Relaxed structures: P42/nmc ZrO2(100) on Cmcm InPO4(011)

3 cells of ZrO2(100) on 1 of InPO4(011), with [001] along [100]; the film is strained by +2.5% and −3.2% in the plane and +1.2% along its normal. The learned potential PET-MAD placed the film on the substrate, for up to three pairs of terminations. DFT then relaxed up to 6 Å on each side of the interface, with the rest of the substrate held and the rest of the film rigid, and the same atoms of each slab alone.

The strained slab of P42/nmc ZrO2(100) alone (66 O and 33 Zr atoms), relaxed in r2SCAN+rVV10:
99
Lattice="5.3292 0 0 0 10.4464 0 0 0 32" pbc="T T F"
O 4.404 0.594 6.749
O 4.404 4.076 6.749
O 4.403 7.559 6.749
O 1.585 0.594 6.826
O 1.585 4.076 6.827
O 1.586 7.558 6.826
Zr 0.25 2.335 7.125
Zr 0.25 5.818 7.125
Zr 0.25 9.299 7.125
Zr 2.976 0.594 8.362
Zr 2.976 4.077 8.362
Zr 2.976 7.559 8.362
O 4.181 2.335 8.627
O 4.181 5.817 8.627
O 4.181 9.3 8.627
O 1.566 2.335 8.69
O 1.566 5.817 8.691
O 1.566 9.3 8.69
O 2.511 0.594 10.486
O 2.511 4.076 10.486
O 2.511 7.559 10.486
O 5.181 0.594 10.625
O 5.18 4.076 10.625
O 5.18 7.558 10.625
Zr 0.863 2.335 10.664
Zr 0.863 5.817 10.664
Zr 0.863 9.299 10.664
Zr 3.567 0.593 12.362
O 1.947 2.337 12.362
O 4.628 2.335 12.362
Zr 3.567 4.075 12.362
O 1.947 5.819 12.362
O 4.628 5.817 12.362
Zr 3.567 7.558 12.362
O 1.947 9.301 12.362
O 4.628 9.3 12.362
O 2.56 0.586 14.182
O 5.207 0.588 14.181
Zr 0.942 2.33 14.182
O 2.56 4.068 14.182
O 5.207 4.07 14.181
Zr 0.942 5.812 14.182
O 2.56 7.55 14.182
O 5.207 7.552 14.181
Zr 0.942 9.294 14.182
Zr 3.567 0.593 16.001
O 1.947 2.337 16.001
O 4.628 2.335 16.001
Zr 3.567 4.075 16.001
O 1.947 5.819 16.001
O 4.628 5.817 16.001
Zr 3.567 7.558 16.001
O 1.947 9.301 16.001
O 4.628 9.3 16.001
O 2.56 0.586 17.821
O 5.207 0.588 17.82
Zr 0.942 2.33 17.821
O 2.56 4.068 17.821
O 5.207 4.07 17.82
Zr 0.942 5.812 17.821
O 2.56 7.55 17.821
O 5.207 7.552 17.82
Zr 0.942 9.294 17.821
Zr 3.567 0.593 19.64
O 1.947 2.337 19.64
O 4.628 2.335 19.64
Zr 3.567 4.075 19.64
O 1.947 5.819 19.64
O 4.628 5.817 19.64
Zr 3.567 7.558 19.64
O 1.947 9.301 19.64
O 4.628 9.3 19.64
Zr 0.864 2.336 21.332
Zr 0.864 5.818 21.332
Zr 0.864 9.3 21.332
O 5.183 0.594 21.371
O 5.183 4.077 21.371
O 5.183 7.559 21.371
O 2.514 0.595 21.513
O 2.514 4.077 21.513
O 2.514 7.559 21.513
O 1.551 2.335 23.304
O 1.551 5.817 23.304
O 1.551 9.3 23.304
O 4.165 2.334 23.388
O 4.165 5.816 23.388
O 4.165 9.298 23.388
Zr 2.971 0.593 23.646
Zr 2.971 4.075 23.646
Zr 2.971 7.557 23.646
Zr 0.251 2.335 24.879
Zr 0.251 5.817 24.879
Zr 0.251 9.299 24.879
O 1.588 0.595 25.185
O 1.588 4.077 25.185
O 1.588 7.56 25.185
O 4.416 0.593 25.264
O 4.416 4.075 25.264
O 4.416 7.557 25.264
